Relaxed structures from a DFT study of atomic N adsorbed on bare RuAl(110)

They can include metastable forms and reference structures, such as a clean host or a free molecule. Learned potentials proposed many of the starting structures, and made any amorphous part.

A slab (Al32NRu32), relaxed in rev-vdW-DF2 with the first 32 atoms held:
65
Lattice="11.9714 0 0 -5.9857 8.465 0 0 0 23.1242" pbc="T T F"
Al 1.496 0 5.027
Al 4.489 0 5.027
Al 7.482 0 5.027
Al 10.475 0 5.027
Ru 0 2.116 5.027
Ru 2.993 2.116 5.027
Ru 5.986 2.116 5.027
Ru 8.978 2.116 5.027
Al -1.496 4.233 5.027
Al 1.496 4.233 5.027
Al 4.489 4.233 5.027
Al 7.482 4.233 5.027
Ru -2.993 6.349 5.027
Ru 0 6.349 5.027
Ru 2.993 6.349 5.027
Ru 5.986 6.349 5.027
Ru 0 0 7.143
Ru 2.993 0 7.143
Ru 5.986 0 7.143
Ru 8.978 0 7.143
Al -1.496 2.116 7.143
Al 1.496 2.116 7.143
Al 4.489 2.116 7.143
Al 7.482 2.116 7.143
Ru -2.993 4.233 7.143
Ru 0 4.233 7.143
Ru 2.993 4.233 7.143
Ru 5.986 4.233 7.143
Al -4.489 6.349 7.143
Al -1.496 6.349 7.143
Al 1.496 6.349 7.143
Al 4.489 6.349 7.143
Al 4.488 0.002 9.219
Al 7.481 0.003 9.237
Al 10.477 0.002 9.223
Ru 5.986 2.113 9.236
Ru 8.978 2.112 9.238
Al -1.53 4.236 9.213
Al 1.498 4.237 9.213
Al 4.522 4.236 9.21
Ru -2.997 6.354 9.23
Ru 5.991 6.352 9.231
Al -4.491 8.461 9.233
Ru 0.004 2.139 9.26
Ru 2.989 2.137 9.26
Al 7.483 4.23 9.256
Ru 0.002 6.332 9.274
Ru 2.992 6.333 9.274
Ru 5.945 0.053 11.324
Ru 9.012 0.058 11.326
Al 1.499 1.986 11.336
Ru -2.958 4.237 11.342
Ru 5.948 4.243 11.34
Ru -2.966 8.44 11.322
Ru 5.964 8.442 11.326
Al -1.475 2.133 11.391
Al 4.472 2.134 11.393
Al 7.476 2.151 11.385
Ru 0.061 4.224 11.397
Ru 2.938 4.224 11.395
Al -1.508 6.348 11.351
Al 7.483 6.336 11.382
Al 4.5 6.359 11.354
Al 1.497 6.534 11.411
N 1.502 4.802 12.428

A slab (Al32NRu32), relaxed in vdW-DF2 with the first 32 atoms held:
65
Lattice="12.2309 0 0 -6.1155 8.6486 0 0 0 23.6256" pbc="T T F"
Al 1.528 0 5.136
Al 4.586 0 5.136
Al 7.644 0 5.136
Al 10.702 0 5.136
Ru 0 2.162 5.136
Ru 3.058 2.162 5.136
Ru 6.116 2.162 5.136
Ru 9.173 2.162 5.136
Al -1.529 4.324 5.136
Al 1.529 4.324 5.136
Al 4.586 4.324 5.136
Al 7.644 4.324 5.136
Ru -3.058 6.487 5.136
Ru 0 6.487 5.136
Ru 3.058 6.487 5.136
Ru 6.116 6.487 5.136
Ru 0 0 7.298
Ru 3.058 0 7.298
Ru 6.116 0 7.298
Ru 9.173 0 7.298
Al -1.528 2.162 7.298
Al 1.529 2.162 7.298
Al 4.586 2.162 7.298
Al 7.644 2.162 7.298
Ru -3.058 4.324 7.298
Ru 0 4.324 7.298
Ru 3.058 4.324 7.298
Ru 6.116 4.324 7.298
Al -4.586 6.487 7.298
Al -1.528 6.487 7.298
Al 1.529 6.487 7.298
Al 4.586 6.487 7.298
Al 4.586 0.003 9.418
Al 7.644 0.005 9.437
Al 10.703 0.002 9.421
Ru 6.116 2.162 9.43
Ru 9.173 2.161 9.432
Al -1.562 4.331 9.41
Al 1.53 4.33 9.405
Al 4.619 4.329 9.407
Ru -3.064 6.493 9.424
Ru 6.121 6.489 9.426
Al -4.589 8.644 9.43
Ru 0.005 2.186 9.456
Ru 3.053 2.185 9.457
Al 7.645 4.323 9.456
Ru 0.004 6.468 9.478
Ru 3.056 6.468 9.479
Ru 6.068 0.072 11.575
Ru 9.213 0.078 11.577
Al 1.531 2.015 11.567
Al -1.505 2.184 11.636
Al 4.566 2.183 11.637
Al 7.639 2.208 11.629
Ru -3.016 4.335 11.589
Ru 0.065 4.304 11.648
Ru 2.997 4.303 11.649
Ru 6.069 4.339 11.588
Al -1.542 6.493 11.586
Al 4.599 6.505 11.591
Al 7.644 6.473 11.627
Ru -3.032 8.621 11.571
Ru 6.093 8.625 11.573
Al 1.529 6.729 11.678
N 1.534 5.011 12.646

A slab (Al32NRu32), relaxed in RPBE with the first 32 atoms held:
65
Lattice="12.0857 0 0 -6.0428 8.5458 0 0 0 23.345" pbc="T T F"
Al 1.51 0 5.075
Al 4.532 0 5.075
Al 7.554 0 5.075
Al 10.575 0 5.075
Ru 0 2.137 5.075
Ru 3.022 2.137 5.075
Ru 6.043 2.137 5.075
Ru 9.064 2.137 5.075
Al -1.51 4.273 5.075
Al 1.51 4.273 5.075
Al 4.532 4.273 5.075
Al 7.554 4.273 5.075
Ru -3.022 6.41 5.075
Ru 0 6.41 5.075
Ru 3.022 6.41 5.075
Ru 6.043 6.41 5.075
Ru 0 0 7.212
Ru 3.022 0 7.212
Ru 6.043 0 7.212
Ru 9.064 0 7.212
Al -1.51 2.137 7.212
Al 1.51 2.137 7.212
Al 4.532 2.137 7.212
Al 7.554 2.137 7.212
Ru -3.022 4.273 7.212
Ru 0 4.273 7.212
Ru 3.022 4.273 7.212
Ru 6.043 4.273 7.212
Al -4.532 6.41 7.212
Al -1.51 6.41 7.212
Al 1.51 6.41 7.212
Al 4.532 6.41 7.212
Al 4.532 0.003 9.317
Al 7.553 0.006 9.332
Al 10.577 0.002 9.32
Ru 6.042 2.133 9.319
Ru 9.065 2.133 9.322
Ru 0.004 2.159 9.342
Ru 3.017 2.157 9.342
Al -1.546 4.278 9.307
Al 1.512 4.277 9.306
Al 4.567 4.277 9.304
Ru -3.025 6.417 9.313
Ru 6.048 6.414 9.314
Al -4.534 8.542 9.328
Al 7.554 4.271 9.353
Ru 0.003 6.394 9.355
Ru 3.02 6.395 9.356
Ru 6.005 0.051 11.445
Ru 9.094 0.056 11.445
Al 1.513 2.008 11.418
Al -1.524 6.408 11.437
Al 4.545 6.42 11.44
Ru -2.995 8.521 11.442
Ru 6.022 8.525 11.445
Al -1.492 2.155 11.473
Al 4.517 2.155 11.473
Al 7.548 2.172 11.467
Ru -2.986 4.278 11.463
Ru 0.069 4.272 11.523
Ru 2.958 4.272 11.52
Ru 6.004 4.284 11.461
Al 7.554 6.396 11.465
Al 1.511 6.586 11.488
N 1.517 4.839 12.556
